Relaxed structures from a DFT study of these cases:
- the reaction benzotriazole → C6H4N3* + H* (by C-H scission) on bare W(110)
- the reaction benzotriazole → C6H5N3* (with its ring open) on bare W(110)
- benzotriazole adsorbed on bare W(110)

They can include metastable forms and reference structures, such as a clean host or a free molecule. Learned potentials proposed many of the starting structures, and made any amorphous part.

A slab (C6H5N3W64), relaxed in r2SCAN+rVV10 with the first 32 atoms held:
78
Lattice="10.9511 0 0 -3.6504 10.3248 0 0 0 27.5" pbc="T T F"
W 0.913 1.291 6
W 3.65 1.291 6
W 6.388 1.291 6
W 9.126 1.291 6
W 0 3.872 6
W 2.738 3.872 6
W 5.476 3.872 6
W 8.213 3.872 6
W -0.913 6.453 6
W 1.825 6.453 6
W 4.563 6.453 6
W 7.301 6.453 6
W -1.825 9.034 6
W 0.913 9.034 6
W 3.65 9.034 6
W 6.388 9.034 6
W 0 0 8.235
W 2.738 0 8.235
W 5.476 0 8.235
W 8.213 0 8.235
W -0.913 2.581 8.235
W 1.825 2.581 8.235
W 4.563 2.581 8.235
W 7.301 2.581 8.235
W -1.825 5.162 8.235
W 0.913 5.162 8.235
W 3.65 5.162 8.235
W 6.388 5.162 8.235
W -2.738 7.744 8.235
W 0 7.744 8.235
W 2.738 7.744 8.235
W 5.476 7.744 8.235
W 0.897 1.266 10.455
W 3.632 1.298 10.494
W 6.372 1.297 10.473
W 9.117 1.292 10.48
W 0.002 3.862 10.483
W 2.717 3.851 10.484
W 5.466 3.87 10.481
W 8.213 3.871 10.46
W -0.903 6.445 10.472
W 1.833 6.452 10.489
W 4.567 6.485 10.457
W 7.299 6.47 10.476
W -1.824 9.035 10.476
W 0.923 9.027 10.486
W 3.664 9.045 10.48
W 6.39 9.041 10.468
W 2.732 0.015 12.643
W 5.455 0.025 12.638
W 8.198 0.017 12.626
W 7.266 2.598 12.644
W 10.018 2.573 12.63
W 6.453 5.136 12.623
W 9.117 5.15 12.636
W 3.692 5.201 12.599
W -2.731 7.748 12.631
W -0.02 7.74 12.641
W 7.292 10.318 12.617
W 1.771 2.555 12.716
W 4.592 2.588 12.727
W 0.852 5.189 12.707
W 2.696 7.789 12.783
W 5.458 7.76 12.755
N 3.66 3.738 14.349
C 5.21 5.721 14.548
N 2.278 3.491 14.602
N 1.64 4.877 14.743
C 3.947 5.047 14.775
H 6.114 5.126 14.817
C 2.747 5.801 14.752
C 2.712 7.244 14.95
C 5.273 7.152 14.89
C 4.027 7.88 14.942
H 4.062 8.877 15.365
H 6.097 7.495 15.504
H 1.076 4.855 15.59
H 1.936 7.691 15.559

A slab (C6H5N3W64), relaxed in r2SCAN+rVV10 with the first 32 atoms held:
78
Lattice="10.9511 0 0 -3.6504 10.3248 0 0 0 27.5" pbc="T T F"
W 0.913 1.291 6
W 3.65 1.291 6
W 6.388 1.291 6
W 9.126 1.291 6
W 0 3.872 6
W 2.738 3.872 6
W 5.476 3.872 6
W 8.213 3.872 6
W -0.913 6.453 6
W 1.825 6.453 6
W 4.563 6.453 6
W 7.301 6.453 6
W -1.825 9.034 6
W 0.913 9.034 6
W 3.65 9.034 6
W 6.388 9.034 6
W 0 0 8.235
W 2.738 0 8.235
W 5.476 0 8.235
W 8.213 0 8.235
W -0.913 2.581 8.235
W 1.825 2.581 8.235
W 4.563 2.581 8.235
W 7.301 2.581 8.235
W -1.825 5.162 8.235
W 0.913 5.162 8.235
W 3.65 5.162 8.235
W 6.388 5.162 8.235
W -2.738 7.744 8.235
W 0 7.744 8.235
W 2.738 7.744 8.235
W 5.476 7.744 8.235
W 0.916 1.306 10.463
W 3.655 1.29 10.483
W 6.402 1.283 10.486
W 9.138 1.293 10.486
W -0.007 3.875 10.476
W 2.738 3.875 10.482
W 5.468 3.855 10.463
W 8.202 3.877 10.483
W 4.563 6.444 10.471
W 7.278 6.443 10.485
W -0.928 6.458 10.48
W 1.812 6.46 10.474
W 0.913 9.036 10.469
W 3.658 9.035 10.481
W 6.396 9.044 10.48
W -1.831 9.053 10.463
W 2.759 0.037 12.606
W -0.919 2.608 12.629
W 1.823 2.591 12.633
W 4.571 2.588 12.645
W 7.308 2.58 12.631
W 3.645 5.14 12.617
W 0.902 5.175 12.644
W 2.683 7.725 12.615
W -2.694 7.777 12.637
W 1.828 10.323 12.639
W 0.034 0.003 12.742
W 8.241 0.017 12.737
W -1.768 5.141 12.686
W 6.344 5.135 12.698
W 5.368 7.745 12.691
W 0.012 7.765 12.65
N 8.372 6.224 14.332
N 6.97 6 14.739
N -2.178 7.546 14.74
C 6.463 7.353 14.766
C 7.588 8.257 14.837
C 4.951 9.236 14.83
C 5.135 7.79 14.945
C 7.436 9.689 14.944
C 6.065 10.173 14.899
H 3.988 9.593 15.191
H 9.52 0.809 15.357
H 4.364 7.167 15.374
H -2.778 10.257 15.496
H 6.966 5.517 15.64

A slab (C6H5N3W64), relaxed in r2SCAN+rVV10 with the first 32 atoms held:
78
Lattice="10.9511 0 0 -3.6504 10.3248 0 0 0 27.5" pbc="T T F"
W 0.913 1.291 6
W 3.65 1.291 6
W 6.388 1.291 6
W 9.126 1.291 6
W 0 3.872 6
W 2.738 3.872 6
W 5.476 3.872 6
W 8.213 3.872 6
W -0.913 6.453 6
W 1.825 6.453 6
W 4.563 6.453 6
W 7.301 6.453 6
W -1.825 9.034 6
W 0.913 9.034 6
W 3.65 9.034 6
W 6.388 9.034 6
W 0 0 8.235
W 2.738 0 8.235
W 5.476 0 8.235
W 8.213 0 8.235
W -0.913 2.581 8.235
W 1.825 2.581 8.235
W 4.563 2.581 8.235
W 7.301 2.581 8.235
W -1.825 5.162 8.235
W 0.913 5.162 8.235
W 3.65 5.162 8.235
W 6.388 5.162 8.235
W -2.738 7.744 8.235
W 0 7.744 8.235
W 2.738 7.744 8.235
W 5.476 7.744 8.235
W 0.9 1.287 10.485
W 3.639 1.297 10.491
W 6.381 1.297 10.471
W 9.117 1.28 10.453
W 0.014 3.873 10.48
W 2.747 3.894 10.456
W 5.497 3.871 10.457
W 8.232 3.865 10.485
W -0.9 6.444 10.497
W 7.307 6.449 10.48
W 1.819 6.465 10.466
W 4.567 6.456 10.48
W -1.826 9.029 10.482
W 0.897 9.04 10.488
W 3.645 9.031 10.481
W 6.387 9.022 10.477
W 1.844 2.575 12.637
W 7.284 2.562 12.638
W 3.672 5.232 12.569
W 6.407 5.153 12.634
W 2.723 7.737 12.644
W 5.482 7.731 12.649
W -0.004 7.75 12.648
W 1.807 10.31 12.644
W 4.523 10.298 12.61
W 7.244 10.283 12.624
W 9.986 2.507 12.717
W 4.603 2.56 12.686
W 9.1 5.169 12.661
W -2.729 7.739 12.65
W -0.913 10.316 12.733
W 0.924 5.168 12.781
N 2.345 1.483 14.439
N 3.369 2.472 14.414
C -0.751 4.17 14.626
C -0.175 1.738 14.789
C 1.182 2.229 14.764
C 9.779 2.781 14.899
H -1.549 4.896 14.889
C 1.559 3.591 14.992
C 0.613 4.661 14.975
H 3.472 4.374 15.074
H 10.578 0.756 15.219
N 2.926 3.539 15.313
H 8.841 2.601 15.408
H 0.714 5.498 15.656

A slab (C6H5N3W64), relaxed in r2SCAN+rVV10 with the first 32 atoms held:
78
Lattice="10.9511 0 0 -3.6504 10.3248 0 0 0 27.5" pbc="T T F"
W 0.913 1.291 6
W 3.65 1.291 6
W 6.388 1.291 6
W 9.126 1.291 6
W 0 3.872 6
W 2.738 3.872 6
W 5.476 3.872 6
W 8.213 3.872 6
W -0.913 6.453 6
W 1.825 6.453 6
W 4.563 6.453 6
W 7.301 6.453 6
W -1.825 9.034 6
W 0.913 9.034 6
W 3.65 9.034 6
W 6.388 9.034 6
W 0 0 8.235
W 2.738 0 8.235
W 5.476 0 8.235
W 8.213 0 8.235
W -0.913 2.581 8.235
W 1.825 2.581 8.235
W 4.563 2.581 8.235
W 7.301 2.581 8.235
W -1.825 5.162 8.235
W 0.913 5.162 8.235
W 3.65 5.162 8.235
W 6.388 5.162 8.235
W -2.738 7.744 8.235
W 0 7.744 8.235
W 2.738 7.744 8.235
W 5.476 7.744 8.235
W 0.921 1.287 10.488
W 3.666 1.298 10.462
W 6.393 1.291 10.477
W 9.134 1.285 10.481
W -0.006 3.872 10.468
W 2.736 3.877 10.481
W 5.477 3.871 10.481
W 8.215 3.867 10.477
W 7.302 6.438 10.464
W -0.922 6.455 10.48
W 1.822 6.455 10.476
W 4.559 6.455 10.482
W -1.829 9.037 10.494
W 0.907 9.043 10.479
W 3.646 9.04 10.467
W 6.393 9.027 10.489
W -0.903 2.592 12.646
W 1.828 2.631 12.609
W 4.562 2.574 12.638
W 7.305 2.58 12.641
W -1.825 5.175 12.643
W 0.907 5.169 12.647
W 3.652 5.156 12.646
W 6.394 5.16 12.634
W 0.014 7.731 12.645
W 2.725 7.743 12.642
W 5.43 7.727 12.612
W 1.813 10.317 12.643
W 4.546 10.318 12.642
W 10.912 0.016 12.694
W -2.715 7.726 12.695
W -0.891 10.303 12.698
N -3.003 9.004 14.41
N -2.144 10.112 14.398
H 5.915 7.344 15.501
N 1.379 0.436 15.634
H 1.5 1.441 15.562
C 7.21 9.065 15.6
C 6.206 8.23 16.058
C -3.328 10.188 16.32
C 5.592 8.579 17.257
C 10.663 0.216 17.513
H 4.795 7.958 17.643
C 5.984 9.718 17.963
H 0.017 1.095 18.065
H 5.479 9.967 18.888
